Cubic NaYRuH6 from first principles

NaYRuH6 was modelled from KYRuH6 (F-43m; itself a constructed crystal) by replacing K by Na.

r2SCAN: meta-GGA DFT (our DFT code), gave the structure
HSE06: hybrid DFT (our DFT code), relaxed for itself
PBEsol: plane-wave DFT (VASP), relaxed for itself

Computing times, on virtual CPUs of a shared AMD EPYC server
Method | k-points | One run
r2SCAN (our DFT code) | 7×7×7 | 21 s on 1 CPU
PBEsol (VASP) | 7×7×7 | not given
revTPSS (VASP) | 7×7×7 | not given
HSE06 (our DFT code) | 3×3×3 | 22 s on 1 CPU
PBE0 (VASP) | 3×3×3 | not given
RPA@r2SCAN (VASP) | n/a | not given
PBEsol+DMFT (w2dynamics) | 16×16×16 | not given
One run is the wall time to compute the 9-atom cell from scratch, at fixed geometry with those k-points, plus any analysis of its bands, orbitals and charges, which differs between methods. Semilocal runs correct the energies, forces and stresses of HSE06 (our DFT code) and PBE0 (VASP) for a coarse k-mesh, and a single run's time leaves them out. The RPA's time for a cell covers about twenty starts of its program, on the primitive cell and several k-meshes, which count as one run. DMFT's k-points and times are for primitive cells, which can have fewer atoms, and one run covers its bands and all the iterations of its loop.

The HSE06 k-mesh is coarse, which can put its gap about 0.05 eV off.

data_NaYRuH6
_symmetry_space_group_name_H-M 'F-43m'
_symmetry_Int_Tables_number 216
_cell_length_a 6.994
_cell_length_b 6.994
_cell_length_c 6.994
_cell_angle_alpha 90
_cell_angle_beta 90
_cell_angle_gamma 90
loop_
_atom_site_label
_atom_site_fract_x
_atom_site_fract_y
_atom_site_fract_z
H1 0.0075 0.25 0.25
Na1 0 0 0
Y1 0 0 0.5
Ru1 0.25 0.25 0.25

Band gap (eV): r2SCAN gives 2.93, HSE06 gives 3.96, PBEsol gives 2.47
Formation energy (eV/atom): r2SCAN gives −0.599, HSE06 gives −0.629, PBEsol gives −0.553
Volume per atom (Å³): r2SCAN gives 9.50, HSE06 gives 9.44, PBEsol gives 9.27
Mean static permittivity: r2SCAN gives 11.8, PBEsol gives 12.2
Bulk modulus (GPa): HSE06 gives 72, PBEsol gives 71
Harmonic-mean electron mass (m_e): r2SCAN gives 0.659, HSE06 gives 0.674, PBEsol gives 0.623

In r2SCAN the gap is nearly direct; the valence edge is mainly Ru d; the conduction edge is mainly Ru d and Y d. N12 in the program VASP disagrees on the formation energy, giving −0.366 eV/atom. Dynamical mean-field theory (PBEsol+DMFT in w2dynamics; U = 4.7 eV and J = 0.62 eV on Ru d) describes the paramagnet at 600 K. Such results depend on U and J, and a gap is typically 0.6 eV off. The paramagnet is an insulator, whose states are 88% Ru d just below the gap and 42% just above. It has a gap of about 2.6 eV and no large unscreened d moment.

At 0 K, r2SCAN finds no imaginary vibration at the zone centre. The RPA's numerical error is about 5 meV per atom in a crystal with a clear gap and 15 in one without, or at times three times that, so it doesn't resolve smaller differences. In RPA@r2SCAN (VASP), at the r2SCAN geometry, this crystal's formation energy from the elements is −0.521 eV/atom.